Relaxed crystal structures

Ti2SnO6 (Fddd), relaxed in HSE06:
{"group": "Fddd", "origin": 1, "cell": {"a": 16.185, "b": 5.388, "c": 10.004}, "sites": [["Sn", "8a", 0, 0, 0], ["Ti", "16e", 0.334, 0, 0], ["O", "16g", 0, 0, 0.2059], ["O", "32h", 0.3359, -0.0066, 0.2003]]}

TiSn2O6 (Cmm2), relaxed in HSE06:
{"group": "Cmm2", "cell": {"a": 6.691, "b": 19.869, "c": 3.12}, "sites": [["Sn", "2a", 0, 0, 0], ["Sn", "2b", 0, 0.5, 0.5035], ["Sn", "4e", 0, 0.1695, 0.4987], ["Ti", "4e", 0, 0.3343, 0.061], ["O", "8f", 0.1876, 0.3331, 0.4958], ["O", "4d", 0.1953, 0, 0.5002], ["O", "4e", 0, 0.1033, -0.0021], ["O", "4e", 0, 0.2358, 0.9989], ["O", "4e", 0, 0.4327, 1.0031]]}

TiSn2O6 (Pnn2), relaxed in HSE06:
{"group": "Pnn2", "cell": {"a": 14.12, "b": 4.704, "c": 3.116}, "sites": [["Ti", "2a", 0, 0, 0.06], ["Sn", "4c", 0.3359, -0.0058, 0.0044], ["O", "4c", 0.4383, 0.3103, 1.0017], ["O", "4c", 0.0979, 0.2931, 0.0046], ["O", "4c", 0.2314, 0.6873, 0.0038]]}

TiSn2O6 (Pbcn), relaxed in HSE06:
{"group": "Pbcn", "cell": {"a": 13.986, "b": 5.65, "c": 5.105}, "sites": [["Ti", "4c", 0, 0.1582, 0.25], ["Sn", "8d", 0.336, 0.1704, 0.2422], ["O", "8d", 0.0875, 0.377, 0.4014], ["O", "8d", 0.4279, 0.3904, 0.4274], ["O", "8d", 0.7565, 0.398, 0.4312]]}

TiSn2O6 (P-421m), relaxed in HSE06:
{"group": "P-42_1m", "cell": {"a": 4.697, "c": 18.685}, "sites": [["Ti", "2c", 0, 0.5, 0.0383], ["Ti", "2c", 0, 0.5, 0.8835], ["Sn", "2c", 0, 0.5, 0.1993], ["Sn", "2c", 0, 0.5, 0.7156], ["Sn", "2c", 0, 0.5, 0.3711], ["Sn", "2c", 0, 0.5, 0.5432], ["O", "4e", 0.3077, 0.8077, 0.0393], ["O", "4e", 0.3016, 0.8016, 0.8855], ["O", "4e", 0.3092, 0.8092, 0.1974], ["O", "4e", 0.3061, 0.8061, 0.715], ["O", "4e", 0.3062, 0.8062, 0.3707], ["O", "4e", 0.3062, 0.8062, 0.5429]]}
